Relaxed structures: amorphous SiO2/HfO2 with an oxide layer of 75% Ta and 25% C

Each slab has the added oxide between SiO2 below and HfO2 above. Learned potentials melted, quenched and relaxed it. DFT then relaxed only its middle, for up to 12 steps.

A slab (C2Hf24O115Si24Ta6), relaxed in r2SCAN:
171
Lattice="10.5 0 0 0 10.5 0 0 0 30" pbc="T T F"
O 8.244 7.063 5.148
O 8.393 4.509 5.158
O 7.973 9.884 5.232
O 0.347 5.81 5.369
O 7.394 2.097 5.5
O 5.726 4.216 5.633
O 3.001 4.612 5.662
Si 9.213 5.822 5.684
O 9.852 1.128 5.836
Si 7.237 3.66 5.936
Si 8.248 0.815 6.008
Si 8.273 8.459 5.989
O 0.649 3.451 6.079
Si 1.443 4.853 6.172
O 4.195 2.248 6.269
Si 4.308 3.884 6.356
O 9.821 8.393 6.426
Si 0.405 1.994 6.716
O 1.873 1.411 6.967
O 1.326 9.439 7.236
O 9.158 5.789 7.311
Si 3.43 1.327 7.357
O 7.431 8.527 7.405
O 7.485 3.846 7.549
O 3.8 10.243 7.461
O 7.784 0.582 7.562
O 1.698 5.361 7.703
Si 0.031 8.687 7.829
O 4.382 4.26 7.96
O 3.086 7.684 8.023
O 10.147 2.132 8.112
Si 2.68 9.255 8.084
Si 8.338 4.94 8.407
Si 7.905 9.722 8.443
Si 1.965 6.646 8.642
O 0.535 7.417 8.699
O 3.798 1.893 8.829
O 9.495 9.501 8.773
O 7.534 6.072 9.213
Si 4.269 3.351 9.316
O 9.493 4.322 9.361
Si 9.63 2.708 9.537
O 5.05 8.703 9.743
O 2.482 9.396 9.729
O 7.189 9.354 9.88
O 8.104 2.362 9.97
O 5.708 3.214 9.968
C 6.152 8.508 10.149
O 2.326 6.7 10.233
O 3.22 3.868 10.449
O 0.081 2.256 10.733
Si 7.55 6.258 10.814
Si 7.017 3.166 10.884
Si 2.349 8.23 10.881
O 6.455 7.504 10.991
O 7.219 4.755 11.331
O 8.868 6.778 11.575
O 1.005 8.677 11.653
Si 3.058 3.584 12.052
O 3.411 7.973 12.141
Si 0.333 2.114 12.339
O 6.929 2.368 12.252
O 1.885 2.588 12.472
O 4.42 2.971 12.623
O 0.181 0.531 12.711
O 2.814 5.069 12.754
Si 0.471 9.457 12.972
O 9.924 3.109 13.228
Si 9.12 7.109 13.16
O 9.614 8.639 13.351
Ta 3.527 6.622 13.454
O 5.296 6.214 13.695
Ta 5.922 2.925 13.824
O 10.116 5.984 13.767
O 7.691 6.978 13.923
O 7.193 4.384 14.122
O 1.577 9.21 14.134
Si 6.687 5.893 14.578
O 6.545 1.465 14.795
Ta 9.934 4.353 14.82
O 2.829 6.971 15.125
O 4.847 3.741 15.151
O 1.252 0.793 15.501
O 1.114 4.1 15.476
Si 2.015 9.866 15.571
O 9.668 2.53 15.815
O 3.615 10.018 15.755
O 6.297 9.04 15.985
O 6.396 6.072 16.126
Hf 7.876 1.879 16.229
O 8.941 5.068 16.228
C 7.393 8.652 16.174
O 8.466 8.262 16.296
Ta 1.161 2.36 16.609
O 2.945 2.581 16.702
O 1.573 8.898 16.848
O 6.866 3.315 17.028
Hf 4.704 3.521 17.108
Ta 2.676 6.87 17.102
O 3.434 5.231 17.194
O 8.235 0.334 17.251
Hf 4.66 10.05 17.486
Hf 7.411 5.284 17.763
O 4.991 1.54 17.881
O 1.077 0.87 18.041
O 1.042 6.508 17.953
O 3.928 7.947 18.035
O 0.742 3.395 18.238
O 5.518 4.759 18.608
O 6.272 9.773 18.665
O 7.718 6.89 18.836
Hf 1.047 9.441 18.88
O 9.61 9.116 19.009
O 8.744 4.378 19.145
O 3.462 10.25 19.062
Ta 7.969 0.155 19.198
Hf 0.49 5.146 19.387
O 9.39 1.526 19.558
Hf 1.186 1.962 19.744
O 6.964 1.72 19.755
O 3.091 2.46 19.827
O 2.337 5.177 19.946
Hf 4.823 1.425 20.021
O 2.034 8.282 20.202
Hf 4.244 4.943 20.288
Hf 8.599 7.778 20.342
Hf 3.969 8.596 20.346
Hf 8.473 3.019 20.516
O 0.825 0.156 20.637
O 10.191 6.488 20.717
O 4.873 6.809 20.686
O 5.315 3.274 20.809
O 0.194 3.366 20.821
O 7.991 9.762 20.828
O 5.037 10.207 21.089
O 7.336 7.41 21.881
O 9.652 8.522 22.125
O 8.825 4.23 22.188
O 3.893 4.946 22.372
Hf 10.318 10.476 22.446
O 3.91 1.566 22.532
O 6.524 1.564 22.481
O 9.231 1.669 22.51
O 6.421 5.011 22.491
O 3.96 8.416 22.496
O 1.139 5.039 22.715
Hf 0.469 7.035 22.698
Hf 5.4 3.292 22.868
Hf 5.506 6.826 22.898
O 1.21 1.38 23.039
Hf 0.068 3.237 22.975
Hf 5.307 0.005 23.21
O 1.232 8.983 23.245
Hf 8.082 8.247 23.569
O 6.106 8.774 23.699
Hf 7.993 4.939 23.893
O 9.385 6.672 23.905
Hf 7.86 1.626 24.046
Hf 2.686 5.042 24.017
O 8.82 10.147 24.008
Hf 2.786 1.762 24.178
Hf 2.926 8.388 24.154
O 4.033 3.363 24.408
O 6.754 3.378 24.376
O 6.955 6.613 24.395
O 4.112 6.654 24.417
O 9.229 3.296 24.527
O 1.657 6.797 24.459
O 1.555 3.372 24.58
O 3.487 10.343 24.603
O 6.244 0.683 24.785

A slab (C2Hf24O115Si24Ta6), relaxed in r2SCAN:
171
Lattice="10.5 0 0 0 10.5 0 0 0 30" pbc="T T F"
O 4.413 2.258 5.286
O 3.94 5.146 5.336
O 2.058 3.404 5.475
O 4.41 7.723 5.59
O 2.868 0.084 5.747
O 1.858 6.798 5.745
O 5.436 10.142 5.677
Si 3.628 3.621 5.82
O 9.622 7.086 5.794
Si 4.308 0.776 6.035
O 0.536 1.276 5.983
O 7.02 7.79 5.952
Si 3.434 6.524 6.072
Si 5.616 8.594 6.241
O 0.703 9.109 6.164
O 10.113 3.799 6.315
Si 0.883 2.815 6.404
O 7.891 5.193 6.425
Si 0.564 7.515 6.422
Si 8.194 6.815 6.545
Si 1.424 10.497 6.483
O 8.135 2.381 7.136
Si 8.693 3.921 7.089
O 3.928 3.719 7.409
O 4.317 1.161 7.626
O 3.536 6.479 7.682
O 1.507 2.741 7.92
O 5.439 8.671 7.858
O 0.491 7.145 8.018
O 1.609 0.13 8.105
O 8.406 7.182 8.126
O 6.822 0.281 8.154
Si 7.302 1.797 8.42
Si 4.563 2.6 8.363
O 6.127 2.892 8.461
O 8.848 4.271 8.649
Si 1.221 1.483 8.907
Si 6.03 9.64 9.008
Si 9.74 7.282 9.065
Si 3.685 5.92 9.187
O 10.176 1.382 9.342
O 2.521 4.763 9.38
O 5.278 5.706 9.518
O 7.805 1.828 9.942
O 4.162 2.78 9.863
O 4.782 10.182 9.945
O 7.095 8.993 10.017
Si 8.778 4.581 10.206
O 9.474 6.041 10.165
O 1.976 1.597 10.344
O 10.283 8.111 10.388
Si 9.269 1.869 10.593
O 3.246 6.532 10.696
O 7.318 4.76 10.795
O 9.581 3.42 10.989
Si 2.322 5.152 10.975
Si 6.011 5.687 10.986
Si 3.198 2.396 11.058
O 0.9 5.575 11.479
Si 4.433 10.324 11.545
O 6.421 7.133 11.607
Si 6.891 8.676 11.605
Si 10.472 6.925 11.667
O 2.724 3.766 11.788
O 9.277 0.951 11.866
O 4.113 1.388 11.953
O 3.087 9.626 12.087
O 5.189 4.938 12.165
O 8.276 9.018 12.328
O 5.728 9.636 12.251
O 1.095 7.716 12.612
O 9.361 6.562 12.773
Si 8.996 10.323 12.991
Ta 1.699 9.253 13.364
O 0.01 10.022 13.464
O 3.701 7.106 13.633
O 6.351 2.585 13.757
Ta 5.953 4.372 13.832
O 2.019 1.265 13.977
O 7.531 5.262 14.012
O 8.1 0.321 14.177
C 4.5 7.493 14.38
C 2.965 1.603 14.573
Ta 9.225 6.091 14.716
O 0.273 5.197 14.995
O 5.332 7.878 15.09
O 2.219 9.07 15.067
O 3.903 1.927 15.155
O 4.816 4.729 15.205
Hf 7.098 1.549 15.346
O 9.359 7.841 15.445
O 5.885 0.278 16.091
O 8.763 1.945 16.319
O 8.525 5.406 16.38
O 6.526 3.27 16.542
O 1.575 6.917 16.64
O 2.796 3.922 16.67
Hf 1.163 4.899 16.986
O 0.277 9.753 17.001
Ta 4.644 3.803 17.134
O 7.109 8.238 17.215
Ta 8.942 8.473 17.243
Ta 1.857 8.61 17.22
O 3.674 9.002 17.293
O 10.339 3.436 17.39
Hf 8.341 3.804 17.494
Hf 5.551 9.502 17.483
Hf 10.089 1.252 17.773
O 8.684 10.199 18.139
O 4.563 2.343 18.213
O 4.941 5.143 18.354
O 9.454 7.242 18.453
O 1.254 1.537 18.713
O 1.414 5.344 18.869
O 8.549 2.049 18.99
O 5.616 0.029 19.054
O 1.657 8.269 19.056
O 8.291 4.732 19.285
O 7.784 8.527 20.113
Hf 8.216 10.405 20.149
Hf 4.918 1.632 20.206
Hf 1.479 6.698 20.257
Hf 8.328 6.681 20.269
O 6.169 3.318 20.402
O 3.434 3.375 20.365
Hf 4.876 4.861 20.393
Hf 1.679 2.366 20.457
Hf 8.463 3.14 20.67
O 10.372 3.316 20.738
O 9.926 0.511 20.86
O 3.127 0.883 20.876
O 6.564 5.942 20.91
O 3.231 6.033 20.897
O 10.143 6.224 20.942
O 6.764 0.926 20.995
O 1.39 2.044 22.538
O 4.891 2.042 22.536
O 8.392 2.042 22.536
O 1.39 7.295 22.546
O 4.889 7.293 22.54
O 8.395 7.291 22.543
O 1.392 4.769 22.738
O 4.891 4.768 22.737
O 8.394 4.766 22.736
O 1.393 10.017 22.735
O 4.893 10.016 22.733
O 8.396 10.015 22.735
Hf 3.143 0.631 23.021
Hf 6.645 0.629 23.02
Hf 10.144 0.631 23.022
Hf 3.142 5.883 23.029
Hf 6.643 5.88 23.027
Hf 10.143 5.882 23.03
Hf 1.391 3.295 24.124
Hf 4.892 3.292 24.122
Hf 8.393 3.292 24.122
Hf 1.393 8.547 24.128
Hf 4.893 8.546 24.125
Hf 8.395 8.545 24.126
O 3.144 2 24.492
O 6.642 2.001 24.49
O 10.14 1.999 24.495
O 6.642 4.441 24.55
O 10.141 7.249 24.504
O 3.148 7.251 24.5
O 6.64 7.252 24.495
O 3.142 9.693 24.548
O 6.644 9.693 24.547
O 3.141 4.441 24.552
O 10.143 4.44 24.552
O 10.145 9.691 24.551

A slab (C2Hf24O115Si24Ta6), relaxed in r2SCAN:
171
Lattice="10.5 0 0 0 10.5 0 0 0 30" pbc="T T F"
O 0.461 9.756 5.222
O 0.655 1.933 5.327
O 9.621 7.134 5.417
O 3.019 0.403 5.654
O 9.746 4.379 5.721
Si 1.363 0.512 5.831
Si 9.87 8.713 5.915
O 8.379 9.39 5.905
Si 10.28 2.947 6.312
O 5.738 10.232 6.334
Si 9.252 5.818 6.365
Si 4.124 10.233 6.712
O 8.962 2.128 6.85
O 7.651 5.815 6.77
O 4.944 6.432 6.848
O 3.642 8.702 6.773
Si 7.14 9.61 6.962
O 2.16 6.698 7.311
O 1.25 0.537 7.447
O 0.056 8.493 7.368
Si 3.674 7.267 7.483
O 0.745 3.134 7.627
Si 6.43 6.566 7.563
O 6.796 8.162 7.626
O 10.139 5.967 7.721
Si 0.728 7.141 7.964
O 7.773 0.113 8.076
O 4.055 0.388 8.205
Si 8.644 1.46 8.302
Si 0.999 1.764 8.484
O 10.058 1.326 9.116
O 6.143 5.999 9.084
O 3.961 7.389 9.078
O 7.794 2.391 9.398
O 2.175 1.798 9.545
O 1.108 7.271 9.482
Si 3.669 1.142 9.58
O 4.668 2.38 9.752
Si 4.838 6.338 9.959
O 4.146 4.907 10.213
O 8.061 8.671 10.607
O 8.773 4.525 10.656
Si 7.814 3.186 10.832
O 3.756 0.255 10.918
Si 4.639 3.525 10.886
Si 1.043 7.505 11.041
O 0.91 9.093 11.228
O 6.253 3.55 11.312
O 5.072 7.009 11.392
C 7.498 9.303 11.398
O 0.898 4.51 11.462
O 10.201 6.736 11.534
Si 9.909 5.16 11.627
O 2.415 7.033 11.762
O 3.352 3.246 11.931
O 8.588 2.411 12.067
O 6.928 9.952 12.177
Si 3.871 7.405 12.402
O 9.992 0.324 12.501
Si 1.854 3.683 12.513
Si 3.621 10.474 12.509
O 4.053 8.952 12.69
Si 0.709 9.801 12.655
O 7.556 6.198 12.758
O 0.791 2.508 12.884
O 2.087 0.072 13.041
Si 9.808 1.846 13.005
O 9.324 4.875 13.193
O 4.579 0.919 13.443
C 8.137 5.424 13.46
O 0.309 8.611 13.693
O 3.977 6.577 13.768
O 2.133 4.543 13.863
O 9.461 1.792 14.601
O 7.643 4.995 14.652
O 8.787 9.732 14.912
Ta 2.955 5.724 15.127
Si 9.905 8.571 15.054
Ta 5.295 0.682 15.214
O 4.798 9.418 15.205
O 7.106 1.159 15.328
O 9.081 7.2 15.343
Si 8.678 0.715 15.546
O 4.134 4.635 16.004
O 1.481 6.25 16.144
O 4.295 1.898 16.19
Ta 7.743 6.093 16.2
O 0.436 8.863 16.243
O 3.621 7.394 16.258
O 6.558 7.578 16.253
Ta 5.021 8.482 16.956
O 9.18 0.587 17.082
O 9.216 5.389 17.304
Hf 1.809 7.949 17.299
O 5.771 10.328 17.26
O 6.543 5.166 17.407
Hf 4.241 3.364 17.54
O 3.249 9.434 17.714
O 2.346 4.053 17.983
O 5.349 7.506 18.659
O 0.901 9.272 18.833
O 3.788 1.735 18.941
O 5.83 2.9 18.853
O 0.648 6.703 18.874
O 2.97 7.035 18.876
Hf 9.451 0.312 19.048
Hf 5.971 0.665 19.049
O 7.965 6.963 19.008
O 0.777 1.299 19.142
O 7.892 1.59 19.097
Ta 9.474 5.68 19.106
Hf 2.57 0.063 19.331
O 4.264 4.839 19.312
Ta 2.24 5.286 19.388
Hf 6.215 5.542 19.356
O 7.409 9.729 19.515
O 0.321 4.387 19.768
O 8.111 4.507 19.754
O 4.638 9.846 19.929
Hf 4.147 7.956 20.398
Hf 7.555 2.806 20.641
Hf 4.364 3.01 20.636
Hf 0.784 8.101 20.553
Hf 7.896 8.19 20.616
O 9.623 9.331 20.632
Hf 0.886 2.608 20.654
O 2.521 3.947 20.818
O 2.461 9.17 20.83
O 9.486 1.802 21.038
O 5.993 4.186 21.046
O 9.54 6.749 20.993
O 6.032 7.003 21.011
O 2.515 1.421 21.109
O 5.938 1.519 21.067
O 2.389 6.596 21.114
O 0.744 2.673 22.73
O 4.242 2.674 22.728
O 7.743 2.675 22.728
O 0.747 7.926 22.724
O 4.245 7.924 22.726
O 7.747 7.926 22.725
O 0.744 0.146 22.924
O 4.244 0.147 22.921
O 7.746 0.149 22.922
O 0.741 5.397 22.924
O 4.245 5.398 22.923
O 7.742 5.397 22.923
Hf 2.493 1.261 23.212
Hf 5.995 1.262 23.21
Hf 9.495 1.262 23.213
Hf 2.493 6.511 23.208
Hf 5.994 6.513 23.209
Hf 9.492 6.511 23.21
Hf 0.743 3.925 24.314
Hf 4.243 3.925 24.312
Hf 7.741 3.925 24.312
Hf 0.744 9.173 24.311
Hf 4.244 9.175 24.31
Hf 7.745 9.176 24.31
O 2.494 2.629 24.685
O 5.993 2.629 24.683
O 9.495 2.63 24.685
O 2.493 5.071 24.735
O 5.993 5.071 24.737
O 9.49 5.071 24.738
O 2.493 7.879 24.679
O 5.996 7.881 24.68
O 9.494 7.88 24.681
O 2.494 10.32 24.738
O 5.993 10.321 24.735
O 9.493 10.322 24.739

A slab (C2Hf24O115Si24Ta6), relaxed in r2SCAN:
171
Lattice="10.5 0 0 0 10.5 0 0 0 30" pbc="T T F"
O 3.448 8.718 5.225
O 0.634 7.739 5.38
O 6.03 9.548 5.355
O 8.596 8.468 5.713
O 4.009 0.845 5.821
Si 4.506 9.771 5.936
O 7.993 0.663 5.986
Si 2.166 7.961 5.951
O 9.42 3.087 6.105
Si 7.485 9.611 6.128
O 9.349 5.873 6.196
O 2.666 6.396 6.177
O 3.148 3.468 6.289
Si 9.773 7.464 6.269
O 10.472 0.589 6.371
Si 9.185 1.55 6.664
Si 3.411 1.947 6.884
Si 9.834 4.478 6.91
Si 2.521 4.906 6.885
O 0.948 4.583 7.059
O 1.863 9.152 7.065
Si 1.078 0.036 7.427
O 2.069 1.305 7.542
O 4.611 9.432 7.534
O 7.209 9.273 7.691
O 10.144 7.732 7.846
O 4.399 2.02 8.181
O 3.348 5.159 8.242
O 8.902 1.745 8.265
O 9.188 4.302 8.399
Si 5.838 8.989 8.488
O 0.243 10.16 8.766
O 5.655 7.423 8.877
Si 10.457 8.608 9.214
Si 8.952 2.973 9.314
Si 3.742 1.998 9.756
Si 3.393 4.904 9.827
O 6.228 9.923 9.759
O 1.807 5.026 10.123
O 1.226 8.003 10.08
O 2.171 1.924 10.231
O 10.257 2.668 10.167
O 4.109 3.504 10.248
O 9.234 8.679 10.3
O 7.683 3.115 10.35
Si 5.584 6.947 10.416
O 4.285 0.696 10.544
O 4.313 5.987 10.6
O 7.044 6.334 10.695
O 9.764 5.569 11.025
Si 5.288 10.026 11.042
Si 0.928 2.312 11.198
O 5.212 8.301 11.3
Si 0.815 5.138 11.398
Si 8.314 6.032 11.672
Si 1.516 7.905 11.71
Si 9.291 8.773 11.942
Si 7.621 3.208 12
O 1.036 3.687 12.099
O 0.536 1.111 12.227
O 2.911 8.506 12.178
O 1.418 6.368 12.253
O 0.321 8.703 12.434
O 8.828 2.325 12.546
O 7.819 4.74 12.489
O 8.513 7.439 12.481
O 5.449 10.249 12.609
O 8.775 10.181 12.55
O 6.301 2.658 12.771
Si 9.61 1.019 13.037
Ta 4.405 8.733 13.4
O 4.927 7.115 14.009
O 9.903 5.041 14.265
Si 6 2.891 14.372
O 3.14 9.69 14.487
O 9.701 1.134 14.645
O 5.734 4.461 14.561
C 0.015 5.924 14.697
O 4.685 1.964 14.767
O 5.502 9.561 15.005
O 0.628 6.822 15.125
O 7.211 2.295 15.328
Ta 4.172 0.367 15.602
Ta 5.351 5.946 15.77
O 3.358 6.016 15.808
O 6.986 6.998 15.835
Ta 8.664 1.475 16.241
O 7.966 10.265 16.348
O 2.409 0.688 16.502
Hf 6.564 8.786 16.62
O 9.31 3.303 16.874
O 1.017 4.624 16.873
O 0.238 0.594 17.027
O 5.347 4.628 17.096
O 4.967 7.572 17.146
O 5.144 0.177 17.183
Ta 2.172 6.059 17.237
C 1.462 0.343 17.282
O 1.283 7.652 17.625
Ta 10.192 4.08 18.291
O 8.592 1.425 18.353
O 1.695 10.322 18.444
O 9.118 5.795 18.529
O 3.536 5.829 18.624
O 6.761 8.839 18.666
O 3.674 2.342 18.775
O 6.213 2.34 18.863
O 0.693 2.52 18.973
Hf 5.093 4.012 19.015
O 9.525 9.189 18.983
O 1.032 5.568 19.078
Hf 10.334 7.354 19.143
O 4.117 9.331 19.144
Hf 10.218 0.566 19.223
Hf 4.899 0.728 19.197
O 6.245 5.784 19.163
Hf 5.085 7.522 19.233
O 8.902 3.787 19.923
Hf 7.652 2.158 20.28
Hf 7.806 5.573 20.331
Hf 2.331 2.399 20.378
Hf 7.829 9.155 20.395
Hf 2.475 5.685 20.497
Hf 2.601 9.346 20.463
O 3.705 4.092 20.553
O 8.847 7.338 20.594
O 6.331 0.434 20.689
O 8.864 0.528 20.726
O 3.554 0.675 20.723
O 3.588 7.452 20.658
O 1.089 7.709 20.707
O 1.079 0.498 20.821
O 6.474 3.932 20.841
O 6.334 7.697 20.898
O 1.215 4.03 20.994
O 2.28 2.286 22.514
O 7.529 2.276 22.515
O 2.282 5.774 22.509
O 7.531 5.778 22.512
O 2.281 9.277 22.513
O 7.532 9.272 22.515
O 5.004 2.275 22.708
O 10.252 2.28 22.706
O 5.006 5.775 22.705
O 10.255 5.778 22.702
O 5.006 9.274 22.705
O 10.257 9.28 22.708
Hf 0.87 0.531 22.998
Hf 6.121 0.525 22.999
Hf 0.873 4.029 22.995
Hf 6.121 4.026 22.998
Hf 0.873 7.526 22.993
Hf 6.124 7.524 22.998
Hf 3.536 2.277 24.097
Hf 8.786 2.277 24.098
Hf 3.537 5.774 24.094
Hf 8.789 5.775 24.096
Hf 3.537 9.274 24.096
Hf 8.787 9.275 24.097
O 2.243 0.532 24.467
O 4.683 0.523 24.521
O 7.493 0.526 24.468
O 9.934 0.528 24.523
O 2.244 4.032 24.471
O 4.686 4.025 24.522
O 7.496 4.029 24.468
O 9.937 4.027 24.521
O 2.245 7.526 24.465
O 4.686 7.524 24.522
O 7.496 7.527 24.472
O 9.937 7.525 24.518

A slab (C2Hf24O115Si24Ta6), relaxed in r2SCAN:
171
Lattice="10.5 0 0 0 10.5 0 0 0 30" pbc="T T F"
O 6.463 9.793 5.324
O 0.962 0.732 5.378
O 8.982 10.395 5.385
O 3.79 0.089 5.606
O 9.45 2.54 5.626
O 8.366 7.775 5.562
O 7.145 3.904 5.705
O 9.337 5.275 5.935
Si 7.912 9.303 5.903
Si 9.97 1.032 5.986
O 4.889 5.607 6.008
O 4.597 8.189 6.053
Si 2.286 0.317 6.242
O 4.737 3.018 6.248
Si 5.062 9.721 6.162
Si 8.681 3.822 6.273
Si 5.747 4.28 6.44
Si 9.066 6.73 6.617
Si 4.341 6.861 6.913
O 0.046 7.358 6.947
O 1.889 9.407 6.954
O 2.49 1.681 7.116
O 2.732 6.909 7.259
Si 3.699 2.698 7.438
Si 1.471 7.931 7.511
O 7.829 9.237 7.537
O 9.979 0.842 7.601
O 5.452 10.163 7.702
O 8.748 3.639 7.893
O 8.011 6.479 7.877
O 3.157 4.156 7.979
O 6.177 4.528 7.991
O 5.326 6.929 8.223
O 0.675 4.201 8.617
Si 6.609 5.971 8.598
Si 6.807 9.943 8.592
O 4.516 2.015 8.657
O 7.71 0.707 9.091
Si 9.35 0.796 9.1
O 1.272 8.119 9.091
Si 9.728 3.708 9.159
Si 2.15 4.135 9.273
O 9.74 2.212 9.815
O 2.371 2.673 9.93
O 6.353 9.11 9.932
O 9.948 9.979 9.861
Si 3.785 1.9 10.09
O 3.368 0.353 10.248
O 9.271 4.873 10.167
O 6.753 5.893 10.159
Si 0.369 8.702 10.283
O 2.369 5.175 10.526
O 9.971 7.463 10.837
O 4.697 2.531 11.284
Si 9.632 5.94 11.337
Si 5.702 8.877 11.418
O 1.448 9.219 11.388
O 4.08 8.796 11.504
Si 2.909 9.91 11.477
Si 6.783 6.015 11.755
Si 1.903 4.919 12.104
O 6.185 7.481 12.089
O 0.335 5.297 12.173
O 6.002 4.721 12.332
O 8.313 6.01 12.265
O 6.162 10.146 12.32
O 2.162 3.375 12.46
Si 5.419 3.238 12.599
O 2.845 0.432 12.738
O 6.583 2.16 13.04
O 2.575 5.825 13.278
Si 6.199 0.664 13.568
Ta 2.796 2.053 13.707
O 4.321 3.33 13.777
O 0.282 7.551 13.772
O 0.969 1.926 14.098
C 0.143 8.657 14.098
O 3.1 8.264 14.327
O 4.787 0.856 14.374
O 10.484 9.768 14.384
O 7.166 0.014 14.715
O 5.214 8.625 14.763
Ta 2.369 6.408 15.108
C 3.974 8.806 15.055
O 7.904 7.133 15.211
O 9.13 1.694 15.622
O 2.82 1.827 15.735
Ta 6.986 8.594 15.731
O 1.575 4.944 15.92
Hf 0.627 1.435 15.957
O 3.939 6.296 16.073
O 3.642 9.517 16.086
O 1.382 7.656 16.204
Hf 4.498 0.925 16.4
O 9.795 5.96 16.61
O 8.408 9.503 16.62
Ta 7.864 0.886 16.652
O 6.217 2.075 16.886
O 6.284 7.388 17.047
O 1.049 10.318 17.018
Hf 7.872 5.944 17.139
O 6.032 10.086 17.134
O 0.622 2.846 17.266
Ta 0.349 4.669 17.491
O 6.188 4.831 17.531
Ta 1.349 8.664 17.821
Hf 4.715 6.289 17.897
O 8.813 1.116 18.221
O 8.995 4.278 18.194
O 2.74 7.34 18.42
O 4.12 1.072 18.455
O 3.968 4.407 18.581
O 10.307 8.145 18.642
Hf 5.623 3.119 18.81
O 7.925 6.616 18.998
O 1.229 5.084 19.084
O 5.052 8.032 19.119
Hf 5.737 9.994 19.142
O 2.146 9.647 19.477
O 6.543 1.351 19.648
O 7.456 9.441 19.826
O 6.723 4.11 20.023
O 1.753 2.553 20.147
Hf 8.585 4.583 20.148
Hf 8.919 8.02 20.089
Hf 8.49 0.923 20.187
Hf 2.928 1.055 20.172
Hf 2.779 4.311 20.209
Hf 3.385 8.074 20.202
O 4.271 2.746 20.587
O 9.319 2.742 20.664
O 3.85 6.151 20.661
O 4.374 9.9 20.725
O 9.724 9.871 20.734
O 9.647 6.241 20.792
O 3.086 1.012 22.349
O 8.339 1.018 22.335
O 8.339 4.514 22.335
O 3.089 8 22.349
O 8.341 8.012 22.333
O 3.086 4.502 22.356
O 0.363 1.014 22.545
O 5.609 1.014 22.533
O 0.364 4.512 22.548
O 5.611 4.512 22.539
O 0.367 8.014 22.54
O 5.612 8.01 22.529
Hf 4.491 2.762 22.835
Hf 9.748 2.764 22.827
Hf 4.494 6.26 22.834
Hf 9.749 6.264 22.823
Hf 4.496 9.76 22.826
Hf 9.751 9.764 22.824
Hf 1.831 1.01 23.936
Hf 7.08 1.014 23.918
Hf 1.829 4.509 23.94
Hf 7.083 4.514 23.92
Hf 1.831 8.009 23.934
Hf 7.082 8.013 23.915
O 3.122 2.754 24.313
O 8.37 2.768 24.292
O 3.121 6.258 24.308
O 8.371 6.268 24.287
O 3.123 9.755 24.297
O 5.931 9.764 24.348
O 8.37 9.764 24.285
O 0.679 2.761 24.364
O 5.931 2.764 24.354
O 0.679 6.264 24.36
O 5.931 6.267 24.354
O 0.68 9.762 24.361
